Relaxed structures: C2/m SrBi2O4(100) on Cmcm Ta3N5(001)

3 cells of SrBi2O4(100) on 4 of Ta3N5(001), with [011] along [100]; the film is strained by +4.3% and −3.2% in the plane and −0.2% along its normal. The learned potential PET-MAD placed the film on the substrate, for up to three pairs of terminations. DFT then relaxed up to 6 Å on each side of the interface, with the rest of the substrate held and the rest of the film rigid, and the same atoms of each slab alone.

The strained slab of C2/m SrBi2O4(100) alone (24 Bi, 48 O and 12 Sr atoms), relaxed in r2SCAN+rVV10:
84
Lattice="-7.7481 0 0 0 -10.2404 0 0 0 30.24" pbc="T T F"
Bi -2.029 -8.639 7.03
Bi -4.612 -5.226 7.03
Bi -7.195 -1.812 7.03
O -0.215 -9.967 7.363
O -0.322 -7.389 7.353
O -2.798 -6.553 7.363
O -2.905 -3.975 7.353
O -5.38 -3.14 7.363
O -5.487 -0.562 7.353
Bi -6.211 -8.682 7.461
Bi -1.046 -5.269 7.461
Bi -3.628 -1.855 7.461
O -2.637 -9.067 8.917
O -5.22 -5.654 8.917
O -0.055 -2.24 8.917
O -6.206 -8.756 9.467
O -1.04 -5.343 9.467
O -3.623 -1.929 9.467
Sr -0.456 -10.121 10.089
Sr -3.039 -6.707 10.089
Sr -5.622 -3.294 10.089
Sr -4.245 -10.013 10.609
Sr -6.827 -6.599 10.609
Sr -1.662 -3.186 10.609
O -1.073 -7.96 11.237
O -3.655 -4.547 11.237
O -6.238 -1.133 11.237
O -4.652 -7.664 11.763
O -7.235 -4.251 11.763
O -2.069 -0.837 11.763
Bi -1.087 -8.05 13.245
Bi -3.67 -4.637 13.245
Bi -6.252 -1.223 13.245
O -4.501 -10.173 13.378
O -6.974 -9.341 13.402
O -7.084 -6.76 13.378
O -1.808 -5.927 13.402
O -1.918 -3.346 13.378
O -4.391 -2.514 13.402
Bi -5.249 -8.071 13.676
Bi -0.084 -4.658 13.676
Bi -2.666 -1.244 13.676
Bi -0.131 -9.948 16.563
Bi -2.714 -6.534 16.563
Bi -5.297 -3.121 16.563
O -6.157 -8.676 16.841
O -0.992 -5.263 16.841
O -3.574 -1.849 16.841
O -0.877 -7.843 16.863
O -3.46 -4.43 16.863
O -6.043 -1.017 16.863
Bi -4.294 -9.964 16.996
Bi -6.877 -6.551 16.996
Bi -1.712 -3.137 16.996
O -3.317 -6.939 18.474
O -5.9 -3.526 18.474
O -0.734 -0.112 18.474
O -4.322 -10.062 19.009
O -6.904 -6.648 19.009
O -1.739 -3.235 19.009
Sr -1.139 -8.007 19.645
Sr -3.721 -4.593 19.645
Sr -6.304 -1.18 19.645
Sr -4.933 -7.897 20.148
Sr -7.516 -4.483 20.148
Sr -2.35 -1.07 20.148
O -6.925 -9.264 20.796
O -1.76 -5.851 20.796
O -4.343 -2.438 20.796
O -2.755 -8.96 21.294
O -5.338 -5.547 21.294
O -0.172 -2.133 21.294
Bi -6.909 -9.326 22.808
Bi -1.743 -5.912 22.808
Bi -4.326 -2.499 22.808
O -5.16 -8.041 22.896
O -7.63 -7.203 22.906
O -7.743 -4.628 22.896
O -2.465 -3.79 22.906
O -2.578 -1.214 22.896
O -5.048 -0.376 22.906
Bi -3.334 -9.357 23.197
Bi -5.917 -5.944 23.197
Bi -0.752 -2.53 23.197
